Relaxed structures from a DFT study of these cases:
- a 2-atom Pd cluster on bare TiN(100)
- a single Pd adatom on bare TiN(100)
- a 3-atom Pd cluster on bare TiN(100)
- a 4-atom Pd cluster on bare TiN(100)
- a 5-atom Pd cluster on bare TiN(100)
- a 6-atom Pd cluster on bare TiN(100)

They can include metastable forms and reference structures, such as a clean host or a free molecule. Learned potentials proposed many of the starting structures, and made any amorphous part.

A slab (N52Pd4Ti52), relaxed in r2SCAN+rVV10 with the first 52 atoms held:
108
Lattice="10.77 0 0 0 10.77 0 0 0 24.9" pbc="T T F"
N 0 0 2
Ti 2.071 0.414 2
N 4.142 0.828 2
Ti 6.214 1.243 2
N 8.285 1.657 2
Ti 10.356 2.071 2
N 1.657 2.485 2
Ti 3.728 2.9 2
N 5.799 3.314 2
Ti 7.87 3.728 2
N 9.942 4.142 2
Ti 1.243 4.556 2
N 3.314 4.971 2
Ti 5.385 5.385 2
N 7.456 5.799 2
Ti 9.527 6.214 2
N 0.828 6.628 2
Ti 2.9 7.042 2
N 4.971 7.456 2
Ti 7.042 7.87 2
N 9.113 8.285 2
Ti 0.414 8.699 2
N 2.485 9.113 2
Ti 4.556 9.527 2
N 6.628 9.942 2
Ti 8.699 10.356 2
Ti 0 0 4.112
N 2.071 0.414 4.112
Ti 4.142 0.828 4.112
N 6.214 1.243 4.112
Ti 8.285 1.657 4.112
N 10.356 2.071 4.112
Ti 1.657 2.485 4.112
N 3.728 2.9 4.112
Ti 5.799 3.314 4.112
N 7.87 3.728 4.112
Ti 9.942 4.142 4.112
N 1.243 4.556 4.112
Ti 3.314 4.971 4.112
N 5.385 5.385 4.112
Ti 7.456 5.799 4.112
N 9.527 6.214 4.112
Ti 0.828 6.628 4.112
N 2.9 7.042 4.112
Ti 4.971 7.456 4.112
N 7.042 7.87 4.112
Ti 9.113 8.285 4.112
N 0.414 8.699 4.112
Ti 2.485 9.113 4.112
N 4.556 9.527 4.112
Ti 6.628 9.942 4.112
N 8.699 10.356 4.112
Ti 2.072 0.412 6.226
N 4.143 0.829 6.239
Ti 6.216 1.244 6.226
Ti 10.353 2.067 6.224
N 1.657 2.484 6.237
Ti 3.727 2.902 6.221
N 5.798 3.314 6.237
Ti 7.867 3.733 6.207
N 9.941 4.144 6.237
Ti 1.247 4.553 6.217
N 3.314 4.971 6.238
Ti 5.385 5.385 6.23
Ti 9.527 6.221 6.215
Ti 2.895 7.04 6.225
Ti 7.05 7.875 6.207
Ti 0.405 8.702 6.207
Ti 4.56 9.524 6.221
Ti 8.702 10.341 6.211
N 0.001 0.002 6.267
N 8.285 1.657 6.256
N 7.454 5.801 6.257
N 0.829 6.628 6.257
N 4.972 7.455 6.253
N 9.114 8.28 6.277
N 2.484 9.111 6.251
N 6.626 9.943 6.266
Ti 4.132 0.832 8.238
Ti 1.659 2.495 8.236
Ti 5.794 3.308 8.236
Ti 9.944 4.14 8.232
Ti 3.317 4.968 8.238
N 8.69 10.406 8.247
Ti 0.033 0.046 8.296
Ti 8.281 1.689 8.272
Ti 7.454 5.765 8.277
N 9.532 6.192 8.323
Ti 0.843 6.597 8.277
Ti 4.955 7.445 8.258
N 7.001 7.851 8.291
N 0.46 8.697 8.291
Ti 2.509 9.11 8.256
Ti 6.58 9.974 8.293
N 2.074 0.42 8.393
N 6.202 1.252 8.381
N 10.363 2.081 8.38
N 3.728 2.901 8.388
N 7.869 3.732 8.394
N 1.244 4.554 8.394
N 5.376 5.376 8.382
N 2.905 7.032 8.386
Ti 9.12 8.243 8.373
N 4.556 9.53 8.398
Pd 7.481 7.867 10.305
Pd 0.008 8.527 10.304
Pd 8.711 10.29 10.265
Pd 9.051 8.588 12.218

A slab (N52Pd4Ti52), relaxed in RPBE with the first 52 atoms held:
108
Lattice="10.77 0 0 0 10.77 0 0 0 24.9" pbc="T T F"
N 0 0 2
Ti 2.071 0.414 2
N 4.142 0.828 2
Ti 6.214 1.243 2
N 8.285 1.657 2
Ti 10.356 2.071 2
N 1.657 2.485 2
Ti 3.728 2.9 2
N 5.799 3.314 2
Ti 7.87 3.728 2
N 9.942 4.142 2
Ti 1.243 4.556 2
N 3.314 4.971 2
Ti 5.385 5.385 2
N 7.456 5.799 2
Ti 9.527 6.214 2
N 0.828 6.628 2
Ti 2.9 7.042 2
N 4.971 7.456 2
Ti 7.042 7.87 2
N 9.113 8.285 2
Ti 0.414 8.699 2
N 2.485 9.113 2
Ti 4.556 9.527 2
N 6.628 9.942 2
Ti 8.699 10.356 2
Ti 0 0 4.112
N 2.071 0.414 4.112
Ti 4.142 0.828 4.112
N 6.214 1.243 4.112
Ti 8.285 1.657 4.112
N 10.356 2.071 4.112
Ti 1.657 2.485 4.112
N 3.728 2.9 4.112
Ti 5.799 3.314 4.112
N 7.87 3.728 4.112
Ti 9.942 4.142 4.112
N 1.243 4.556 4.112
Ti 3.314 4.971 4.112
N 5.385 5.385 4.112
Ti 7.456 5.799 4.112
N 9.527 6.214 4.112
Ti 0.828 6.628 4.112
N 2.9 7.042 4.112
Ti 4.971 7.456 4.112
N 7.042 7.87 4.112
Ti 9.113 8.285 4.112
N 0.414 8.699 4.112
Ti 2.485 9.113 4.112
N 4.556 9.527 4.112
Ti 6.628 9.942 4.112
N 8.699 10.356 4.112
Ti 2.9 7.042 6.241
Ti 2.072 0.405 6.271
N 4.143 0.828 6.278
Ti 6.213 1.244 6.272
N 8.285 1.657 6.277
Ti 10.356 2.07 6.272
N 1.657 2.486 6.278
Ti 3.728 2.909 6.271
N 5.798 3.319 6.286
Ti 7.868 3.73 6.277
N 9.943 4.142 6.278
Ti 1.249 4.566 6.253
N 3.313 4.968 6.319
Ti 5.369 5.393 6.25
N 7.453 5.799 6.287
Ti 9.535 6.218 6.269
N 0.826 6.626 6.319
N 4.973 7.458 6.319
Ti 7.034 7.866 6.269
N 9.116 8.285 6.287
Ti 0.43 8.691 6.25
N 2.486 9.115 6.319
Ti 4.551 9.518 6.253
N 6.627 9.942 6.278
Ti 8.702 10.354 6.277
N 0.001 10.765 6.286
N 2.899 7.042 8.245
Ti 10.767 0.016 8.319
Ti 4.141 0.829 8.302
Ti 8.285 1.657 8.304
Ti 1.659 2.484 8.302
Ti 5.803 3.298 8.319
Ti 9.94 4.137 8.304
Ti 7.47 5.797 8.316
Ti 9.099 8.287 8.316
Ti 6.63 9.948 8.304
N 5.427 5.357 8.428
N 0.373 8.727 8.428
N 2.076 0.419 8.463
N 6.216 1.242 8.481
N 10.353 2.072 8.481
N 3.723 2.895 8.463
N 7.873 3.724 8.474
N 1.228 4.533 8.467
Ti 3.285 4.971 8.456
N 9.526 6.209 8.467
Ti 0.835 6.603 8.452
Ti 4.964 7.481 8.451
N 7.043 7.875 8.467
Ti 2.514 9.112 8.457
N 4.571 9.55 8.467
N 8.696 10.36 8.474
Pd 4.878 5.718 10.476
Pd 0.917 8.368 10.476
Pd 2.14 5.908 10.815
Pd 3.655 8.178 10.813

A slab (N52Pd4Ti52), relaxed in PBEsol with the first 52 atoms held:
108
Lattice="10.77 0 0 0 10.77 0 0 0 24.9" pbc="T T F"
N 0 0 2
Ti 2.071 0.414 2
N 4.142 0.828 2
Ti 6.214 1.243 2
N 8.285 1.657 2
Ti 10.356 2.071 2
N 1.657 2.485 2
Ti 3.728 2.9 2
N 5.799 3.314 2
Ti 7.87 3.728 2
N 9.942 4.142 2
Ti 1.243 4.556 2
N 3.314 4.971 2
Ti 5.385 5.385 2
N 7.456 5.799 2
Ti 9.527 6.214 2
N 0.828 6.628 2
Ti 2.9 7.042 2
N 4.971 7.456 2
Ti 7.042 7.87 2
N 9.113 8.285 2
Ti 0.414 8.699 2
N 2.485 9.113 2
Ti 4.556 9.527 2
N 6.628 9.942 2
Ti 8.699 10.356 2
Ti 0 0 4.112
N 2.071 0.414 4.112
Ti 4.142 0.828 4.112
N 6.214 1.243 4.112
Ti 8.285 1.657 4.112
N 10.356 2.071 4.112
Ti 1.657 2.485 4.112
N 3.728 2.9 4.112
Ti 5.799 3.314 4.112
N 7.87 3.728 4.112
Ti 9.942 4.142 4.112
N 1.243 4.556 4.112
Ti 3.314 4.971 4.112
N 5.385 5.385 4.112
Ti 7.456 5.799 4.112
N 9.527 6.214 4.112
Ti 0.828 6.628 4.112
N 2.9 7.042 4.112
Ti 4.971 7.456 4.112
N 7.042 7.87 4.112
Ti 9.113 8.285 4.112
N 0.414 8.699 4.112
Ti 2.485 9.113 4.112
N 4.556 9.527 4.112
Ti 6.628 9.942 4.112
N 8.699 10.356 4.112
Ti 2.071 0.406 6.204
N 4.143 0.829 6.221
Ti 6.214 1.244 6.206
N 8.285 1.657 6.219
Ti 10.355 2.07 6.206
N 1.656 2.485 6.221
Ti 3.728 2.908 6.204
N 5.799 3.317 6.228
Ti 7.868 3.729 6.21
N 9.942 4.141 6.221
Ti 1.246 4.564 6.191
Ti 5.37 5.392 6.196
N 7.454 5.798 6.229
Ti 9.534 6.218 6.202
Ti 2.899 7.042 6.176
Ti 7.035 7.866 6.202
N 9.115 8.286 6.229
Ti 0.429 8.692 6.195
Ti 4.553 9.52 6.191
N 6.627 9.943 6.221
Ti 8.701 10.355 6.21
N 0 10.767 6.228
N 3.312 4.967 6.252
N 0.825 6.626 6.252
N 4.974 7.458 6.251
N 2.487 9.117 6.252
N 2.899 7.042 8.137
Ti 10.764 0.019 8.215
Ti 4.141 0.83 8.201
Ti 8.285 1.657 8.2
Ti 1.659 2.484 8.201
Ti 5.805 3.295 8.215
Ti 9.94 4.136 8.202
Ti 7.474 5.795 8.212
Ti 9.095 8.288 8.213
Ti 6.63 9.948 8.202
N 2.074 0.422 8.343
N 3.725 2.893 8.343
Ti 3.282 4.962 8.314
N 5.439 5.348 8.309
N 9.526 6.209 8.347
Ti 0.829 6.597 8.312
Ti 4.971 7.487 8.31
N 7.044 7.875 8.347
N 0.36 8.735 8.309
Ti 2.517 9.121 8.315
N 6.218 1.241 8.36
N 10.352 2.073 8.36
N 7.875 3.723 8.354
N 1.229 4.534 8.364
N 4.57 9.55 8.365
N 8.694 10.361 8.354
Pd 4.837 5.747 10.25
Pd 0.959 8.342 10.251
Pd 2.162 5.941 10.539
Pd 3.636 8.151 10.535

A slab (N52Pd4Ti52), relaxed in RPBE with the first 52 atoms held:
108
Lattice="10.77 0 0 0 10.77 0 0 0 24.9" pbc="T T F"
N 0 0 2
Ti 2.071 0.414 2
N 4.142 0.828 2
Ti 6.214 1.243 2
N 8.285 1.657 2
Ti 10.356 2.071 2
N 1.657 2.485 2
Ti 3.728 2.9 2
N 5.799 3.314 2
Ti 7.87 3.728 2
N 9.942 4.142 2
Ti 1.243 4.556 2
N 3.314 4.971 2
Ti 5.385 5.385 2
N 7.456 5.799 2
Ti 9.527 6.214 2
N 0.828 6.628 2
Ti 2.9 7.042 2
N 4.971 7.456 2
Ti 7.042 7.87 2
N 9.113 8.285 2
Ti 0.414 8.699 2
N 2.485 9.113 2
Ti 4.556 9.527 2
N 6.628 9.942 2
Ti 8.699 10.356 2
Ti 0 0 4.112
N 2.071 0.414 4.112
Ti 4.142 0.828 4.112
N 6.214 1.243 4.112
Ti 8.285 1.657 4.112
N 10.356 2.071 4.112
Ti 1.657 2.485 4.112
N 3.728 2.9 4.112
Ti 5.799 3.314 4.112
N 7.87 3.728 4.112
Ti 9.942 4.142 4.112
N 1.243 4.556 4.112
Ti 3.314 4.971 4.112
N 5.385 5.385 4.112
Ti 7.456 5.799 4.112
N 9.527 6.214 4.112
Ti 0.828 6.628 4.112
N 2.9 7.042 4.112
Ti 4.971 7.456 4.112
N 7.042 7.87 4.112
Ti 9.113 8.285 4.112
N 0.414 8.699 4.112
Ti 2.485 9.113 4.112
N 4.556 9.527 4.112
Ti 6.628 9.942 4.112
N 8.699 10.356 4.112
Ti 7.868 3.733 6.248
Ti 7.051 7.875 6.249
Ti 0.404 8.701 6.249
N 0.001 0 6.31
Ti 2.072 0.412 6.271
N 4.143 0.828 6.276
Ti 6.215 1.243 6.271
N 8.285 1.656 6.295
Ti 10.354 2.067 6.269
N 1.657 2.484 6.274
Ti 3.727 2.901 6.264
N 5.798 3.314 6.273
N 9.942 4.144 6.272
Ti 1.247 4.554 6.26
N 3.314 4.971 6.275
Ti 5.384 5.384 6.274
N 7.455 5.802 6.295
Ti 9.527 6.223 6.263
N 0.829 6.63 6.295
Ti 2.897 7.04 6.27
N 4.974 7.455 6.292
N 9.114 8.282 6.324
N 2.482 9.111 6.291
Ti 4.559 9.524 6.266
N 6.627 9.941 6.309
Ti 8.702 10.342 6.253
Ti 4.132 0.833 8.303
Ti 8.279 1.696 8.339
Ti 1.66 2.496 8.301
Ti 5.792 3.308 8.301
Ti 9.947 4.137 8.294
Ti 3.318 4.966 8.303
Ti 7.45 5.761 8.338
Ti 0.848 6.595 8.339
Ti 4.954 7.444 8.325
Ti 2.509 9.111 8.324
N 8.692 10.395 8.333
Ti 0.033 0.045 8.368
N 9.532 6.192 8.4
N 7.008 7.85 8.396
N 0.454 8.693 8.396
Ti 6.581 9.974 8.366
N 2.075 0.421 8.479
N 6.201 1.254 8.464
N 10.365 2.083 8.463
N 3.728 2.9 8.475
N 7.87 3.731 8.483
N 1.243 4.553 8.482
N 5.377 5.375 8.466
N 2.906 7.032 8.472
Ti 9.119 8.251 8.473
N 4.554 9.53 8.485
Pd 8.698 10.367 10.394
Pd 7.464 7.887 10.457
Pd 0.017 8.549 10.456
Pd 9.034 8.675 12.441

A slab (N52Pd4Ti52), relaxed in PBEsol with the first 52 atoms held:
108
Lattice="10.77 0 0 0 10.77 0 0 0 24.9" pbc="T T F"
N 0 0 2
Ti 2.071 0.414 2
N 4.142 0.828 2
Ti 6.214 1.243 2
N 8.285 1.657 2
Ti 10.356 2.071 2
N 1.657 2.485 2
Ti 3.728 2.9 2
N 5.799 3.314 2
Ti 7.87 3.728 2
N 9.942 4.142 2
Ti 1.243 4.556 2
N 3.314 4.971 2
Ti 5.385 5.385 2
N 7.456 5.799 2
Ti 9.527 6.214 2
N 0.828 6.628 2
Ti 2.9 7.042 2
N 4.971 7.456 2
Ti 7.042 7.87 2
N 9.113 8.285 2
Ti 0.414 8.699 2
N 2.485 9.113 2
Ti 4.556 9.527 2
N 6.628 9.942 2
Ti 8.699 10.356 2
Ti 0 0 4.112
N 2.071 0.414 4.112
Ti 4.142 0.828 4.112
N 6.214 1.243 4.112
Ti 8.285 1.657 4.112
N 10.356 2.071 4.112
Ti 1.657 2.485 4.112
N 3.728 2.9 4.112
Ti 5.799 3.314 4.112
N 7.87 3.728 4.112
Ti 9.942 4.142 4.112
N 1.243 4.556 4.112
Ti 3.314 4.971 4.112
N 5.385 5.385 4.112
Ti 7.456 5.799 4.112
N 9.527 6.214 4.112
Ti 0.828 6.628 4.112
N 2.9 7.042 4.112
Ti 4.971 7.456 4.112
N 7.042 7.87 4.112
Ti 9.113 8.285 4.112
N 0.414 8.699 4.112
Ti 2.485 9.113 4.112
N 4.556 9.527 4.112
Ti 6.628 9.942 4.112
N 8.699 10.356 4.112
N 0.002 0.003 6.248
Ti 2.073 0.412 6.204
N 4.142 0.829 6.218
Ti 6.216 1.245 6.204
N 8.284 1.658 6.234
Ti 10.353 2.069 6.203
N 1.658 2.485 6.216
Ti 3.727 2.902 6.199
N 5.798 3.314 6.217
Ti 7.867 3.733 6.187
N 9.941 4.143 6.215
Ti 1.248 4.553 6.194
N 3.314 4.971 6.218
Ti 5.385 5.385 6.208
N 7.454 5.801 6.236
Ti 9.527 6.218 6.197
N 0.83 6.628 6.236
Ti 2.896 7.04 6.205
N 4.971 7.455 6.233
Ti 7.046 7.875 6.194
Ti 0.408 8.703 6.193
N 2.484 9.111 6.232
Ti 4.558 9.524 6.201
N 6.625 9.944 6.247
Ti 8.702 10.342 6.198
N 9.114 8.279 6.254
Ti 4.13 0.835 8.199
Ti 8.28 1.693 8.232
Ti 1.661 2.497 8.197
Ti 5.792 3.308 8.199
Ti 9.945 4.141 8.194
Ti 3.318 4.967 8.2
Ti 7.453 5.761 8.237
Ti 0.846 6.593 8.237
Ti 4.952 7.443 8.222
Ti 2.511 9.11 8.22
N 8.688 10.415 8.216
Ti 0.038 0.054 8.257
N 6.2 1.254 8.349
N 10.365 2.083 8.348
N 9.533 6.189 8.299
N 7 7.849 8.266
Ti 9.123 8.231 8.314
N 0.462 8.695 8.266
Ti 6.572 9.98 8.254
N 2.075 0.423 8.359
N 3.728 2.901 8.354
N 7.868 3.732 8.361
N 1.245 4.552 8.359
N 5.375 5.375 8.35
N 2.906 7.031 8.355
N 4.554 9.531 8.366
Pd 7.476 7.883 10.245
Pd 0.007 8.546 10.245
Pd 8.714 10.276 10.2
Pd 9.05 8.595 12.143

A slab (N52Pd5Ti52), relaxed in r2SCAN+rVV10 with the first 52 atoms held:
109
Lattice="10.77 0 0 0 10.77 0 0 0 24.9" pbc="T T F"
N 0 0 2
Ti 2.071 0.414 2
N 4.142 0.828 2
Ti 6.214 1.243 2
N 8.285 1.657 2
Ti 10.356 2.071 2
N 1.657 2.485 2
Ti 3.728 2.9 2
N 5.799 3.314 2
Ti 7.87 3.728 2
N 9.942 4.142 2
Ti 1.243 4.556 2
N 3.314 4.971 2
Ti 5.385 5.385 2
N 7.456 5.799 2
Ti 9.527 6.214 2
N 0.828 6.628 2
Ti 2.9 7.042 2
N 4.971 7.456 2
Ti 7.042 7.87 2
N 9.113 8.285 2
Ti 0.414 8.699 2
N 2.485 9.113 2
Ti 4.556 9.527 2
N 6.628 9.942 2
Ti 8.699 10.356 2
Ti 0 0 4.112
N 2.071 0.414 4.112
Ti 4.142 0.828 4.112
N 6.214 1.243 4.112
Ti 8.285 1.657 4.112
N 10.356 2.071 4.112
Ti 1.657 2.485 4.112
N 3.728 2.9 4.112
Ti 5.799 3.314 4.112
N 7.87 3.728 4.112
Ti 9.942 4.142 4.112
N 1.243 4.556 4.112
Ti 3.314 4.971 4.112
N 5.385 5.385 4.112
Ti 7.456 5.799 4.112
N 9.527 6.214 4.112
Ti 0.828 6.628 4.112
N 2.9 7.042 4.112
Ti 4.971 7.456 4.112
N 7.042 7.87 4.112
Ti 9.113 8.285 4.112
N 0.414 8.699 4.112
Ti 2.485 9.113 4.112
N 4.556 9.527 4.112
Ti 6.628 9.942 4.112
N 8.699 10.356 4.112
Ti 2.06 0.418 6.213
N 4.141 0.827 6.238
Ti 6.221 1.24 6.223
Ti 10.358 2.066 6.192
Ti 3.719 2.899 6.216
N 5.799 3.316 6.24
Ti 7.884 3.731 6.2
Ti 1.222 4.543 6.211
N 3.31 4.971 6.249
Ti 5.39 5.388 6.221
Ti 9.534 6.202 6.224
Ti 2.894 7.04 6.234
N 4.97 7.457 6.242
Ti 7.047 7.872 6.233
Ti 0.406 8.707 6.225
N 2.485 9.114 6.244
Ti 4.558 9.527 6.226
N 6.632 9.943 6.246
Ti 8.71 10.369 6.218
N 8.279 1.655 6.273
N 1.661 2.484 6.272
N 9.937 4.146 6.274
N 7.46 5.801 6.264
N 0.827 6.627 6.262
N 9.113 8.286 6.254
N 0.001 10.768 6.283
Ti 4.144 0.829 8.235
N 10.349 2.09 8.16
Ti 5.795 3.307 8.233
Ti 4.965 7.457 8.242
Ti 2.491 9.116 8.245
Ti 6.615 9.942 8.249
N 7.837 3.719 8.313
N 1.287 4.589 8.3
Ti 3.336 4.973 8.255
Ti 7.426 5.798 8.286
N 9.529 6.264 8.335
Ti 0.848 6.653 8.277
Ti 9.11 8.287 8.266
Ti 0.023 0.012 8.387
N 2.098 0.402 8.387
N 6.207 1.25 8.379
Ti 8.273 1.696 8.361
Ti 1.676 2.465 8.364
N 3.734 2.893 8.366
Ti 9.917 4.077 8.43
N 5.388 5.385 8.398
N 2.907 7.046 8.396
N 7.033 7.873 8.384
N 0.419 8.708 8.385
N 4.557 9.526 8.39
N 8.665 10.315 8.353
Pd 9.07 0.289 10.346
Pd 1.005 4.126 10.322
Pd 9.427 5.657 10.351
Pd 0.775 1.366 10.569
Pd 9.392 2.963 10.761

A slab (N52Pd5Ti52), relaxed in r2SCAN+rVV10 with the first 52 atoms held:
109
Lattice="10.77 0 0 0 10.77 0 0 0 24.9" pbc="T T F"
N 0 0 2
Ti 2.071 0.414 2
N 4.142 0.828 2
Ti 6.214 1.243 2
N 8.285 1.657 2
Ti 10.356 2.071 2
N 1.657 2.485 2
Ti 3.728 2.9 2
N 5.799 3.314 2
Ti 7.87 3.728 2
N 9.942 4.142 2
Ti 1.243 4.556 2
N 3.314 4.971 2
Ti 5.385 5.385 2
N 7.456 5.799 2
Ti 9.527 6.214 2
N 0.828 6.628 2
Ti 2.9 7.042 2
N 4.971 7.456 2
Ti 7.042 7.87 2
N 9.113 8.285 2
Ti 0.414 8.699 2
N 2.485 9.113 2
Ti 4.556 9.527 2
N 6.628 9.942 2
Ti 8.699 10.356 2
Ti 0 0 4.112
N 2.071 0.414 4.112
Ti 4.142 0.828 4.112
N 6.214 1.243 4.112
Ti 8.285 1.657 4.112
N 10.356 2.071 4.112
Ti 1.657 2.485 4.112
N 3.728 2.9 4.112
Ti 5.799 3.314 4.112
N 7.87 3.728 4.112
Ti 9.942 4.142 4.112
N 1.243 4.556 4.112
Ti 3.314 4.971 4.112
N 5.385 5.385 4.112
Ti 7.456 5.799 4.112
N 9.527 6.214 4.112
Ti 0.828 6.628 4.112
N 2.9 7.042 4.112
Ti 4.971 7.456 4.112
N 7.042 7.87 4.112
Ti 9.113 8.285 4.112
N 0.414 8.699 4.112
Ti 2.485 9.113 4.112
N 4.556 9.527 4.112
Ti 6.628 9.942 4.112
N 8.699 10.356 4.112
N 0 0 6.237
Ti 2.072 0.416 6.221
Ti 6.212 1.238 6.214
N 8.285 1.657 6.237
Ti 10.356 2.071 6.217
N 1.657 2.486 6.236
Ti 3.729 2.905 6.214
Ti 7.87 3.726 6.221
N 9.941 4.142 6.236
Ti 1.241 4.557 6.221
Ti 5.385 5.395 6.204
Ti 9.522 6.215 6.214
Ti 2.909 7.042 6.204
Ti 7.032 7.87 6.204
Ti 0.419 8.698 6.214
Ti 4.557 9.518 6.204
Ti 8.701 10.355 6.22
N 4.142 0.827 6.254
N 5.799 3.315 6.254
N 3.313 4.97 6.266
N 7.457 5.798 6.266
N 0.83 6.628 6.254
N 4.971 7.456 6.29
N 9.112 8.285 6.254
N 2.485 9.114 6.266
N 6.629 9.942 6.266
Ti 10.759 0.006 8.235
Ti 8.291 1.667 8.235
Ti 1.651 2.475 8.235
Ti 9.952 4.136 8.235
Ti 4.137 0.851 8.264
Ti 5.805 3.29 8.263
Ti 3.28 4.921 8.29
N 5.394 5.34 8.277
Ti 7.506 5.765 8.291
Ti 0.805 6.622 8.264
N 2.855 7.032 8.276
N 7.087 7.879 8.277
Ti 9.136 8.29 8.263
Ti 2.435 9.147 8.291
N 4.548 9.572 8.277
Ti 6.662 9.992 8.291
N 2.06 0.423 8.384
N 6.222 1.25 8.387
N 10.356 2.071 8.388
N 3.72 2.892 8.387
N 7.882 3.719 8.385
N 1.234 4.545 8.385
N 9.535 6.205 8.388
Ti 4.971 7.457 8.395
N 0.407 8.707 8.387
N 8.708 10.367 8.384
Pd 5.343 5.574 10.308
Pd 3.086 7.084 10.307
Pd 6.852 7.835 10.308
Pd 4.592 9.343 10.307
Pd 4.965 7.46 12.171

A slab (N52Pd5Ti52), relaxed in RPBE with the first 52 atoms held:
109
Lattice="10.77 0 0 0 10.77 0 0 0 24.9" pbc="T T F"
N 0 0 2
Ti 2.071 0.414 2
N 4.142 0.828 2
Ti 6.214 1.243 2
N 8.285 1.657 2
Ti 10.356 2.071 2
N 1.657 2.485 2
Ti 3.728 2.9 2
N 5.799 3.314 2
Ti 7.87 3.728 2
N 9.942 4.142 2
Ti 1.243 4.556 2
N 3.314 4.971 2
Ti 5.385 5.385 2
N 7.456 5.799 2
Ti 9.527 6.214 2
N 0.828 6.628 2
Ti 2.9 7.042 2
N 4.971 7.456 2
Ti 7.042 7.87 2
N 9.113 8.285 2
Ti 0.414 8.699 2
N 2.485 9.113 2
Ti 4.556 9.527 2
N 6.628 9.942 2
Ti 8.699 10.356 2
Ti 0 0 4.112
N 2.071 0.414 4.112
Ti 4.142 0.828 4.112
N 6.214 1.243 4.112
Ti 8.285 1.657 4.112
N 10.356 2.071 4.112
Ti 1.657 2.485 4.112
N 3.728 2.9 4.112
Ti 5.799 3.314 4.112
N 7.87 3.728 4.112
Ti 9.942 4.142 4.112
N 1.243 4.556 4.112
Ti 3.314 4.971 4.112
N 5.385 5.385 4.112
Ti 7.456 5.799 4.112
N 9.527 6.214 4.112
Ti 0.828 6.628 4.112
N 2.9 7.042 4.112
Ti 4.971 7.456 4.112
N 7.042 7.87 4.112
Ti 9.113 8.285 4.112
N 0.414 8.699 4.112
Ti 2.485 9.113 4.112
N 4.556 9.527 4.112
Ti 6.628 9.942 4.112
N 8.699 10.356 4.112
Ti 10.356 2.07 6.24
Ti 7.888 3.729 6.245
N 0 0 6.327
Ti 2.058 0.418 6.254
N 4.141 0.827 6.274
Ti 6.222 1.241 6.269
N 8.282 1.655 6.315
N 1.659 2.484 6.316
Ti 3.718 2.898 6.261
N 5.801 3.315 6.276
N 9.938 4.146 6.321
Ti 1.222 4.542 6.254
N 3.308 4.97 6.288
Ti 5.39 5.387 6.265
N 7.461 5.8 6.303
Ti 9.534 6.201 6.264
N 0.826 6.625 6.301
Ti 2.893 7.039 6.279
N 4.97 7.456 6.279
Ti 7.047 7.872 6.277
N 9.113 8.285 6.293
Ti 0.407 8.708 6.271
N 2.485 9.114 6.28
Ti 4.558 9.528 6.27
N 6.633 9.943 6.283
Ti 8.711 10.369 6.258
N 10.348 2.089 8.249
Ti 4.146 0.828 8.297
Ti 5.794 3.307 8.294
Ti 3.337 4.973 8.321
Ti 0.844 6.65 8.344
Ti 4.965 7.457 8.306
Ti 9.11 8.288 8.331
Ti 2.492 9.114 8.308
Ti 6.614 9.941 8.314
Ti 8.275 1.689 8.439
Ti 1.672 2.462 8.448
N 7.841 3.721 8.395
N 1.278 4.582 8.396
Ti 7.427 5.801 8.352
N 9.529 6.253 8.432
N 8.67 10.321 8.449
Ti 0.021 0.014 8.479
N 2.099 0.4 8.465
N 6.207 1.25 8.466
N 3.735 2.892 8.451
N 5.387 5.384 8.487
N 2.907 7.045 8.479
N 7.033 7.873 8.466
N 0.42 8.707 8.469
N 4.557 9.525 8.477
Ti 9.917 4.089 8.55
Pd 9.055 0.246 10.509
Pd 1.041 4.141 10.479
Pd 9.41 5.71 10.521
Pd 0.806 1.335 10.765
Pd 9.377 2.967 10.96
